Relaxed structures: Cmcm Pd3S(001) on Pna21 ZnSiN2(010)

4 cells of Pd3S(001) on 3 of ZnSiN2(010), with [010] along [100]; the film is strained by +2.2% and −2.4% in the plane and +0.7% along its normal. The learned potential PET-MAD placed the film on the substrate, for up to three pairs of terminations. DFT then relaxed up to 6 Å on each side of the interface, with the rest of the substrate held and the rest of the film rigid, and the same atoms of each slab alone.

The interface (72 N, 48 Pd, 16 S, 36 Si and 36 Zn atoms), relaxed in r2SCAN+rVV10:
208
Lattice="0 5.2289 0 -15.0559 0 0 0 0 43.2" pbc="T T F"
N -12.035 2.119 6.578
N -7.016 2.119 6.578
N -1.998 2.119 6.578
Zn -10.158 2.077 6.87
Zn -5.139 2.077 6.87
Zn -0.121 2.077 6.87
N -14.257 0.33 6.977
N -9.238 0.33 6.977
N -4.219 0.33 6.977
Si -12.631 0.675 7.084
Si -7.613 0.675 7.084
Si -2.594 0.675 7.084
N -11.761 4.924 8.168
N -6.742 4.924 8.168
N -1.723 4.924 8.168
Zn -12.557 3.094 8.26
Zn -7.538 3.094 8.26
Zn -2.519 3.094 8.26
Si -15.038 4.845 8.332
Si -10.019 4.845 8.332
Si -5.001 4.845 8.332
N -14.577 3.181 8.507
N -9.558 3.181 8.507
N -4.539 3.181 8.507
N -14.584 0.561 9.748
N -9.565 0.561 9.748
N -4.547 0.561 9.748
Zn -12.547 0.447 9.949
Zn -7.528 0.447 9.949
Zn -2.51 0.447 9.949
Si -10.045 2.239 9.905
Si -5.027 2.239 9.905
Si -0.008 2.239 9.905
N -11.784 2.33 10.052
N -6.765 2.33 10.052
N -1.747 2.33 10.052
N -14.29 2.91 11.303
N -9.271 2.91 11.303
N -4.253 2.91 11.303
Si -12.551 2.994 11.457
Si -7.533 2.994 11.457
Si -2.514 2.994 11.457
Zn -10.038 4.793 11.465
Zn -5.019 4.793 11.465
Zn 0 4.793 11.465
N -12.071 4.665 11.628
N -7.052 4.665 11.628
N -2.033 4.665 11.628
N -12.071 2.051 12.854
N -7.052 2.051 12.854
N -2.033 2.051 12.854
Si -12.55 0.38 13.021
Si -7.531 0.38 13.021
Si -2.513 0.38 13.021
Zn -10.037 2.178 13.025
Zn -5.018 2.178 13.025
Zn 0 2.178 13.025
N -14.285 0.291 13.185
N -9.267 0.291 13.185
N -4.248 0.291 13.185
N -11.776 4.938 14.419
N -6.757 4.938 14.419
N -1.739 4.938 14.419
Zn -12.546 3.051 14.579
Zn -7.528 3.051 14.579
Zn -2.509 3.051 14.579
Si -10.041 4.849 14.583
Si -5.022 4.849 14.583
Si -0.003 4.849 14.583
N -14.58 3.178 14.75
N -9.561 3.178 14.75
N -4.543 3.178 14.75
N -14.58 0.563 15.976
N -9.561 0.563 15.976
N -4.543 0.563 15.976
Zn -12.546 0.436 16.147
Zn -7.528 0.436 16.147
Zn -2.509 0.436 16.147
Si -10.041 2.235 16.143
Si -5.022 2.235 16.143
Si -0.003 2.235 16.143
N -11.776 2.323 16.307
N -6.757 2.323 16.307
N -1.739 2.323 16.307
N -14.285 2.906 17.541
N -9.267 2.906 17.541
N -4.248 2.906 17.541
Si -12.55 2.994 17.705
Si -7.531 2.994 17.705
Si -2.513 2.994 17.705
Zn -10.037 4.792 17.701
Zn -5.018 4.792 17.701
Zn 0 4.792 17.701
N -12.071 4.665 17.872
N -7.052 4.665 17.872
N -2.033 4.665 17.872
N -7.047 2.037 19.087
N -12.066 2.055 19.103
N -2.026 2.058 19.093
Si -12.55 0.383 19.271
Si -7.532 0.369 19.265
Si -2.507 0.387 19.261
Zn -15.05 2.195 19.278
Zn -10.044 2.173 19.265
Zn -5.008 2.166 19.262
N -14.284 0.309 19.438
N -9.269 0.287 19.439
N -4.246 0.285 19.422
Zn -7.538 3.043 20.746
N -11.782 4.948 20.678
N -6.758 4.913 20.655
N -1.727 4.963 20.657
Zn -12.543 3.059 20.829
Zn -2.502 3.087 20.79
Si -10.052 4.848 20.837
Si -5.013 4.83 20.825
Si -15.052 4.877 20.848
N -14.558 3.203 20.995
N -9.574 3.166 21.001
N -4.529 3.16 20.97
N -4.524 0.525 22.211
N -9.564 0.564 22.24
N -14.594 0.595 22.263
Zn -12.585 0.427 22.444
Zn -7.546 0.447 22.384
Zn -2.506 0.513 22.358
Si -10.061 2.226 22.414
Si -4.935 2.192 22.377
Si -15.051 2.28 22.402
N -6.686 2.237 22.473
N -1.723 2.404 22.509
N -11.793 2.327 22.594
Si -7.518 3.183 23.549
N -9.177 2.958 23.716
N -4.175 2.878 23.753
N -14.329 3.011 23.802
Si -2.488 3.163 23.882
Zn -10.137 4.774 23.928
Si -12.602 3.067 23.966
N -6.946 4.679 24.002
Zn -0.161 4.893 24.05
N -12.068 4.684 24.129
Zn -4.969 4.743 24.057
N -2.167 4.842 24.093
Pd -3.262 1.067 25.352
Pd -11.911 1.153 25.435
Pd -0.738 2.349 25.356
Pd -8.341 4.034 25.618
S -0.13 5.195 26.729
S -4.138 2.608 26.835
Pd -5.34 4.665 26.78
Pd -6.368 2.091 26.863
Pd -2.458 4.13 26.91
S -11.53 2.692 27.016
S -7.604 0.225 27.125
Pd -9.243 1.847 27.172
Pd -12.996 4.471 27.224
Pd -13.879 1.845 27.298
Pd -10.172 4.471 27.436
Pd -1.619 1.432 27.701
Pd -4.15 1.127 28.553
Pd -0.289 3.735 28.585
Pd -7.685 3.798 28.645
Pd -11.559 1.148 28.711
Pd -13.905 0.366 30.122
Pd -2.598 2.938 30.089
Pd -9.259 0.36 30.208
S -7.79 2.153 30.23
S -0.316 2.159 30.242
Pd -13.073 2.979 30.203
Pd -10.077 2.977 30.198
Pd -5.486 2.981 30.224
S -4.039 4.773 30.2
Pd -1.757 0.316 30.266
Pd -6.319 0.377 30.293
S -11.582 4.742 30.292
Pd -11.561 1.21 31.797
Pd -4.033 1.21 31.797
Pd -7.797 3.825 31.797
Pd -0.269 3.825 31.797
S -7.79 0.26 33.347
S -0.262 0.26 33.347
S -11.554 2.875 33.347
S -4.026 2.875 33.347
Pd -13.858 2.026 33.387
Pd -9.26 2.023 33.394
Pd -6.33 2.026 33.387
Pd -1.732 2.023 33.394
Pd -13.024 4.637 33.394
Pd -10.094 4.64 33.387
Pd -5.496 4.637 33.394
Pd -2.566 4.64 33.387
Pd -11.559 1.27 34.958
Pd -4.031 1.27 34.958
Pd -7.795 3.884 34.958
Pd -0.267 3.884 34.958
Pd -13.869 0.58 36.34
Pd -9.245 0.579 36.338
Pd -6.341 0.58 36.34
Pd -1.717 0.579 36.338
Pd -13.009 3.193 36.338
Pd -10.105 3.194 36.34
Pd -5.481 3.193 36.338
Pd -2.577 3.194 36.34
S -7.797 2.337 36.658
S -0.269 2.337 36.658
S -11.561 4.951 36.658
S -4.033 4.951 36.658

The strained slab of Cmcm Pd3S(001) alone (48 Pd and 16 S atoms), relaxed in r2SCAN+rVV10:
64
Lattice="0 5.2289 0 -15.0559 0 0 0 0 24" pbc="T T F"
Pd -10.467 0.928 6.615
Pd -2.931 0.931 6.615
Pd -8.858 3.51 6.615
Pd -1.33 3.506 6.616
S -7.647 0.125 7.232
S -0.123 0.125 7.231
S -11.723 2.737 7.236
S -4.193 2.737 7.236
Pd -13.948 2.118 7.425
Pd -6.419 2.119 7.425
Pd -12.947 4.733 7.422
Pd -5.417 4.733 7.423
Pd -8.875 1.507 8.629
Pd -1.345 1.507 8.634
Pd -10.477 4.125 8.603
Pd -2.947 4.125 8.603
Pd -11.734 1.375 9.149
Pd -4.205 1.375 9.149
Pd -7.629 3.997 9.152
Pd -0.101 3.999 9.152
S -7.801 2.254 10.73
S -0.273 2.254 10.73
S -11.554 4.868 10.727
S -4.027 4.868 10.727
Pd -13.879 0.478 10.891
Pd -6.351 0.478 10.89
Pd -13.008 3.093 10.883
Pd -5.48 3.093 10.883
Pd -9.272 0.318 11.02
Pd -1.745 0.318 11.024
Pd -10.09 2.932 11.004
Pd -2.562 2.932 11.004
Pd -11.56 1.183 12.438
Pd -4.032 1.183 12.438
Pd -7.796 3.797 12.438
Pd -0.268 3.797 12.438
S -7.789 0.232 13.988
S -0.261 0.232 13.988
Pd -13.857 1.998 14.028
Pd -9.259 1.995 14.034
Pd -6.329 1.998 14.028
Pd -1.731 1.995 14.034
S -11.553 2.847 13.988
S -4.025 2.847 13.988
Pd -13.023 4.609 14.034
Pd -10.093 4.612 14.028
Pd -5.495 4.609 14.034
Pd -2.565 4.612 14.028
Pd -11.558 1.242 15.599
Pd -4.03 1.242 15.599
Pd -7.794 3.856 15.599
Pd -0.266 3.856 15.599
Pd -13.868 0.551 16.981
Pd -9.244 0.55 16.978
Pd -6.34 0.551 16.981
Pd -1.716 0.55 16.978
Pd -13.008 3.165 16.978
Pd -10.104 3.166 16.981
Pd -5.48 3.165 16.978
Pd -2.576 3.166 16.981
S -7.796 2.309 17.299
S -0.268 2.309 17.299
S -11.56 4.923 17.299
S -4.032 4.923 17.299

The interface (72 N, 48 Pd, 16 S, 36 Si and 36 Zn atoms), relaxed in r2SCAN+rVV10:
208
Lattice="0 5.2289 0 -15.0559 0 0 0 0 43.2" pbc="T T F"
N -14.305 2.886 6.524
N -9.287 2.886 6.524
N -4.268 2.886 6.524
Zn -10.141 4.562 6.836
Zn -5.123 4.562 6.836
Zn -0.104 4.562 6.836
N -12.053 4.673 6.909
N -7.034 4.673 6.909
N -2.015 4.673 6.909
Si -12.77 3.154 7.008
Si -7.751 3.154 7.008
Si -2.733 3.154 7.008
N -12.053 2.047 8.095
N -7.035 2.047 8.095
N -2.016 2.047 8.095
Zn -10.044 2.131 8.202
Zn -5.026 2.131 8.202
Zn -0.007 2.131 8.202
Si -12.558 0.385 8.266
Si -7.54 0.385 8.266
Si -2.521 0.385 8.266
N -14.292 0.284 8.44
N -9.273 0.284 8.44
N -4.255 0.284 8.44
N -11.782 4.958 9.689
N -6.764 4.958 9.689
N -1.745 4.958 9.689
Zn -12.55 3.071 9.877
Zn -7.531 3.071 9.877
Zn -2.512 3.071 9.877
Si -10.041 4.846 9.85
Si -5.022 4.846 9.85
Si -0.004 4.846 9.85
N -14.583 3.169 9.998
N -9.564 3.169 9.998
N -4.546 3.169 9.998
N -14.578 0.561 11.24
N -9.56 0.561 11.24
N -4.541 0.561 11.24
Zn -12.547 0.439 11.416
Zn -7.528 0.439 11.416
Zn -2.51 0.439 11.416
Si -10.038 2.233 11.397
Si -5.019 2.233 11.397
Si 0 2.233 11.397
N -11.776 2.323 11.564
N -6.757 2.323 11.564
N -1.739 2.323 11.564
N -14.285 2.906 12.798
N -9.267 2.906 12.798
N -4.248 2.906 12.798
Si -12.55 2.994 12.962
Si -7.531 2.994 12.962
Si -2.513 2.994 12.962
Zn -10.037 4.792 12.958
Zn -5.018 4.792 12.958
Zn 0 4.792 12.958
N -12.071 4.665 13.129
N -7.052 4.665 13.129
N -2.033 4.665 13.129
N -12.071 2.051 14.354
N -7.052 2.051 14.354
N -2.033 2.051 14.354
Si -12.55 0.38 14.522
Si -7.531 0.38 14.522
Si -2.513 0.38 14.522
Zn -10.037 2.178 14.526
Zn -5.018 2.178 14.526
Zn 0 2.178 14.526
N -14.285 0.291 14.686
N -9.267 0.291 14.686
N -4.248 0.291 14.686
N -11.776 4.938 15.92
N -6.757 4.938 15.92
N -1.739 4.938 15.92
Zn -12.546 3.051 16.08
Zn -7.528 3.051 16.08
Zn -2.509 3.051 16.08
Si -10.041 4.849 16.084
Si -5.022 4.849 16.084
Si -0.003 4.849 16.084
N -14.58 3.178 16.251
N -9.561 3.178 16.251
N -4.543 3.178 16.251
N -14.58 0.563 17.477
N -9.561 0.563 17.477
N -4.543 0.563 17.477
Zn -12.546 0.436 17.648
Zn -7.528 0.436 17.648
Zn -2.509 0.436 17.648
Si -10.041 2.235 17.644
Si -5.022 2.235 17.644
Si -0.003 2.235 17.644
N -11.776 2.323 17.808
N -6.757 2.323 17.808
N -1.739 2.323 17.808
N -14.287 2.905 19.047
N -9.267 2.905 19.042
N -4.241 2.914 19.034
Si -12.55 2.997 19.213
Si -7.53 2.994 19.204
Si -2.502 3.001 19.209
Zn -10.043 4.789 19.195
Zn -5.015 4.793 19.196
Zn 0.001 4.793 19.206
N -12.071 4.671 19.378
N -7.047 4.665 19.369
N -2.03 4.673 19.375
N -7.044 2.047 20.591
N -12.081 2.061 20.614
N -2.024 2.06 20.599
Zn -10.052 2.153 20.74
Zn -5.019 2.159 20.708
Si -12.556 0.384 20.777
Si -7.531 0.377 20.764
Si -2.503 0.388 20.777
Zn -15.047 2.162 20.768
N -14.291 0.274 20.936
N -9.269 0.278 20.916
N -4.248 0.295 20.918
N -11.775 4.947 22.178
N -6.76 4.926 22.166
N -1.732 4.953 22.179
Zn -7.553 3.082 22.309
Zn -2.48 3.074 22.344
Si -10.043 4.835 22.324
Si -5.028 4.853 22.324
Zn -12.565 3.076 22.388
Si -0.005 4.843 22.359
N -14.578 3.182 22.546
N -9.531 3.164 22.468
N -4.49 3.206 22.454
Si -5.138 2.128 23.58
N -9.549 0.527 23.709
N -14.516 0.572 23.679
N -4.51 0.558 23.684
Si -10.115 2.145 23.747
Si -0.156 2.151 23.782
Zn -12.493 0.497 23.945
Zn -7.607 0.464 23.913
N -6.766 2.257 23.895
Zn -2.547 0.456 23.974
N -11.751 2.346 24.024
N -1.815 2.281 24.028
Pd -10.76 3.953 25.281
Pd -2.525 3.619 25.511
Pd -14.181 1.393 25.704
Pd -5.87 1.393 25.716
Pd -8.898 2.204 26.7
Pd -7.969 4.858 26.771
S -2.687 0.148 26.928
S -10.265 0.302 26.901
S -6.73 2.974 27.027
Pd -11.699 2.171 27.126
S -13.934 2.988 27.237
Pd -5.015 4.453 27.237
Pd -12.552 4.803 27.193
Pd -1.25 2.014 27.329
Pd -0.407 4.652 27.282
Pd -4.045 1.848 27.589
Pd -6.611 1.34 28.593
Pd -10.122 3.966 28.571
Pd -2.693 3.918 28.724
Pd -13.954 1.333 28.775
Pd -11.641 0.534 30.148
Pd -4.204 0.515 30.222
Pd -1.232 0.536 30.218
S -10.194 2.36 30.198
Pd -5.032 3.129 30.178
S -6.474 4.957 30.221
Pd -8.763 0.542 30.252
S -2.716 2.298 30.318
Pd -12.461 3.152 30.282
Pd -7.924 3.159 30.286
Pd -0.417 3.152 30.28
S -13.968 4.903 30.33
Pd -13.986 1.383 31.826
Pd -6.459 1.383 31.826
Pd -10.222 3.998 31.826
Pd -2.695 3.998 31.826
S -10.229 0.433 33.376
S -2.702 0.433 33.376
Pd -11.69 2.198 33.416
Pd -8.76 2.196 33.422
Pd -4.162 2.198 33.416
Pd -1.232 2.196 33.422
S -13.993 3.048 33.376
S -6.465 3.048 33.376
Pd -12.524 4.81 33.422
Pd -7.926 4.813 33.416
Pd -4.996 4.81 33.422
Pd -0.398 4.813 33.416
Pd -13.989 1.442 34.987
Pd -6.461 1.442 34.987
Pd -10.225 4.057 34.987
Pd -2.697 4.057 34.987
Pd -11.678 0.752 36.369
Pd -8.774 0.751 36.367
Pd -4.15 0.752 36.369
Pd -1.246 0.751 36.367
Pd -12.538 3.366 36.367
Pd -7.914 3.367 36.369
Pd -5.01 3.366 36.367
Pd -0.386 3.367 36.369
S -10.223 2.51 36.687
S -2.695 2.51 36.687
S -13.987 5.124 36.687
S -6.459 5.124 36.687

The interface (72 N, 48 Pd, 16 S, 36 Si and 36 Zn atoms), relaxed in r2SCAN+rVV10:
208
Lattice="0 5.2289 0 -15.0559 0 0 0 0 44.8" pbc="T T F"
N -14.305 2.886 7.228
N -9.287 2.886 7.228
N -4.268 2.886 7.228
Zn -10.141 4.562 7.54
Zn -5.123 4.562 7.54
Zn -0.104 4.562 7.54
N -12.053 4.673 7.613
N -7.034 4.673 7.613
N -2.015 4.673 7.613
Si -12.77 3.154 7.713
Si -7.751 3.154 7.713
Si -2.733 3.154 7.713
N -12.053 2.047 8.799
N -7.035 2.047 8.799
N -2.016 2.047 8.799
Zn -10.044 2.131 8.906
Zn -5.026 2.131 8.906
Zn -0.007 2.131 8.906
Si -12.558 0.385 8.97
Si -7.54 0.385 8.97
Si -2.521 0.385 8.97
N -14.292 0.284 9.145
N -9.273 0.284 9.145
N -4.255 0.284 9.145
N -11.782 4.958 10.393
N -6.764 4.958 10.393
N -1.745 4.958 10.393
Zn -12.55 3.071 10.581
Zn -7.531 3.071 10.581
Zn -2.512 3.071 10.581
Si -10.041 4.846 10.555
Si -5.022 4.846 10.555
Si -0.004 4.846 10.555
N -14.583 3.169 10.702
N -9.564 3.169 10.702
N -4.546 3.169 10.702
N -14.578 0.561 11.945
N -9.56 0.561 11.945
N -4.541 0.561 11.945
Zn -12.547 0.439 12.12
Zn -7.528 0.439 12.12
Zn -2.51 0.439 12.12
Si -10.038 2.233 12.101
Si -5.019 2.233 12.101
Si 0 2.233 12.101
N -11.776 2.323 12.268
N -6.757 2.323 12.268
N -1.739 2.323 12.268
N -14.285 2.906 13.502
N -9.267 2.906 13.502
N -4.248 2.906 13.502
Si -12.55 2.994 13.666
Si -7.531 2.994 13.666
Si -2.513 2.994 13.666
Zn -10.037 4.792 13.662
Zn -5.018 4.792 13.662
Zn 0 4.792 13.662
N -12.071 4.665 13.834
N -7.052 4.665 13.834
N -2.033 4.665 13.834
N -12.071 2.051 15.059
N -7.052 2.051 15.059
N -2.033 2.051 15.059
Si -12.55 0.38 15.226
Si -7.531 0.38 15.226
Si -2.513 0.38 15.226
Zn -10.037 2.178 15.23
Zn -5.018 2.178 15.23
Zn 0 2.178 15.23
N -14.285 0.291 15.39
N -9.267 0.291 15.39
N -4.248 0.291 15.39
N -11.776 4.938 16.624
N -6.757 4.938 16.624
N -1.739 4.938 16.624
Zn -12.546 3.051 16.784
Zn -7.528 3.051 16.784
Zn -2.509 3.051 16.784
Si -10.041 4.849 16.788
Si -5.022 4.849 16.788
Si -0.003 4.849 16.788
N -14.58 3.178 16.956
N -9.561 3.178 16.956
N -4.543 3.178 16.956
N -14.58 0.563 18.181
N -9.561 0.563 18.181
N -4.543 0.563 18.181
Si -10.041 2.235 18.348
Si -5.022 2.235 18.348
Si -0.003 2.235 18.348
Zn -12.546 0.436 18.352
Zn -7.528 0.436 18.352
Zn -2.509 0.436 18.352
N -11.776 2.323 18.512
N -6.757 2.323 18.512
N -1.739 2.323 18.512
N -14.287 2.892 19.753
N -9.265 2.904 19.75
N -4.248 2.906 19.752
Si -12.551 2.991 19.916
Si -7.53 3.001 19.908
Si -2.507 2.993 19.917
Zn -10.05 4.785 19.883
Zn -5.01 4.793 19.897
Zn -0.002 4.777 19.886
N -12.069 4.663 20.068
N -7.041 4.671 20.056
N -2.035 4.667 20.071
N -12.078 2.052 21.315
N -7.046 2.064 21.318
N -2.03 2.055 21.315
Si -7.543 0.389 21.432
Si -12.557 0.372 21.463
Si -2.506 0.38 21.468
Zn -15.044 2.135 21.475
Zn -10.047 2.183 21.48
Zn -5.009 2.187 21.478
N -14.293 0.238 21.598
N -9.275 0.289 21.572
N -4.247 0.303 21.617
N -6.752 4.912 22.81
N -11.768 4.937 22.86
N -1.746 4.917 22.865
Zn -7.583 3.067 23.037
Si -0.005 4.798 23.021
Si -10.035 4.894 23.015
Si -5.03 4.887 23.02
Zn -12.546 3.07 23.089
Zn -2.505 3.061 23.085
N -14.563 3.139 23.238
N -9.553 3.236 23.23
N -4.537 3.234 23.237
N -14.528 0.502 24.332
N -9.442 0.668 24.266
N -4.573 0.65 24.353
Zn -7.525 0.379 24.463
Zn -12.57 0.491 24.539
Si -0.082 2.076 24.485
Si -10.081 2.215 24.546
Zn -2.557 0.475 24.571
Si -5.032 2.272 24.57
N -11.768 2.275 24.722
N -1.751 2.256 24.715
N -6.771 2.372 24.757
S -7.085 2.113 26.449
Pd -5.54 0.197 26.45
S -3.133 4.593 26.606
S -10.84 4.702 26.645
S -14.489 2.111 26.674
Pd -12.226 2.846 26.733
Pd -9.337 2.908 26.725
Pd -8.492 0.294 26.787
Pd -4.623 2.823 26.806
Pd -1.774 2.771 26.862
Pd -0.886 0.226 26.962
Pd -13.041 0.287 27.07
Pd -6.911 3.721 28.129
Pd -3.308 0.914 28.279
Pd -10.692 1.02 28.326
Pd -14.486 3.644 28.342
Pd -8.396 1.819 29.753
Pd -5.531 1.785 29.766
Pd -0.944 1.76 29.793
S -3.221 2.579 29.845
Pd -12.177 4.396 29.806
Pd -9.211 4.421 29.814
Pd -1.753 4.371 29.777
S -6.959 5.214 29.827
S -14.488 0.021 29.942
Pd -12.994 1.784 29.852
S -10.692 2.641 29.911
Pd -4.704 4.372 29.866
Pd -10.727 0.926 31.418
Pd -3.199 0.926 31.418
Pd -14.491 3.54 31.418
Pd -6.963 3.54 31.418
Pd -13.019 0.119 32.986
Pd -8.432 0.122 32.989
Pd -5.491 0.119 32.986
Pd -0.904 0.122 32.989
S -14.485 1.88 32.981
S -6.957 1.88 32.981
Pd -12.196 2.736 32.989
Pd -9.255 2.733 32.986
Pd -4.668 2.736 32.989
Pd -1.727 2.733 32.986
S -10.721 4.494 32.981
S -3.193 4.494 32.981
Pd -10.728 0.914 34.561
Pd -3.2 0.914 34.561
Pd -14.492 3.528 34.561
Pd -6.964 3.528 34.561
Pd -13.02 1.655 36.08
Pd -8.433 1.654 36.075
Pd -5.492 1.655 36.08
Pd -0.905 1.654 36.075
Pd -12.197 4.268 36.075
Pd -9.256 4.27 36.08
Pd -4.669 4.268 36.075
Pd -1.728 4.27 36.08
S -10.724 2.534 36.218
S -3.197 2.534 36.218
S -14.489 5.149 36.218
S -6.961 5.149 36.218
Pd -10.728 0.8 37.594
Pd -3.2 0.8 37.594
Pd -14.492 3.415 37.594
Pd -6.964 3.415 37.594

The strained slab of Cmcm Pd3S(001) alone (48 Pd and 16 S atoms), relaxed in r2SCAN+rVV10:
64
Lattice="0 5.2289 0 -15.0559 0 0 0 0 25.6" pbc="T T F"
S -14.492 2.117 7.219
S -6.966 2.117 7.219
S -10.729 4.731 7.219
S -3.201 4.732 7.22
Pd -13.055 0.361 7.676
Pd -8.404 0.361 7.675
Pd -5.528 0.363 7.677
Pd -0.875 0.363 7.678
Pd -12.167 2.976 7.676
Pd -9.291 2.975 7.675
Pd -4.639 2.977 7.678
Pd -1.764 2.978 7.678
Pd -10.729 1.011 8.982
Pd -3.202 1.012 8.982
Pd -14.493 3.626 8.982
Pd -6.966 3.626 8.982
Pd -13.03 1.758 10.498
Pd -8.43 1.758 10.498
Pd -5.503 1.758 10.498
Pd -0.901 1.758 10.498
Pd -12.193 4.372 10.498
Pd -9.266 4.372 10.498
Pd -4.666 4.372 10.498
Pd -1.738 4.372 10.498
S -10.73 2.58 10.629
S -3.202 2.581 10.629
S -14.494 5.195 10.629
S -6.966 5.195 10.629
Pd -10.73 0.882 12.146
Pd -3.202 0.882 12.146
Pd -14.494 3.497 12.146
Pd -6.966 3.497 12.146
Pd -13.022 0.075 13.715
Pd -8.435 0.078 13.717
Pd -5.494 0.075 13.715
Pd -0.907 0.078 13.717
S -14.487 1.836 13.71
S -6.959 1.836 13.71
Pd -12.198 2.692 13.717
Pd -9.258 2.69 13.715
Pd -4.671 2.692 13.717
Pd -1.73 2.69 13.715
S -10.723 4.451 13.71
S -3.196 4.451 13.71
Pd -10.731 0.87 15.289
Pd -3.203 0.87 15.289
Pd -14.495 3.485 15.289
Pd -6.967 3.485 15.289
Pd -13.023 1.612 16.808
Pd -8.436 1.61 16.803
Pd -5.495 1.612 16.808
Pd -0.908 1.61 16.803
Pd -12.2 4.224 16.803
Pd -9.259 4.226 16.808
Pd -4.672 4.224 16.803
Pd -1.731 4.226 16.808
S -10.727 2.491 16.946
S -3.199 2.491 16.946
S -14.491 5.105 16.946
S -6.963 5.105 16.946
Pd -10.731 0.757 18.323
Pd -3.203 0.757 18.323
Pd -14.495 3.371 18.323
Pd -6.967 3.371 18.323
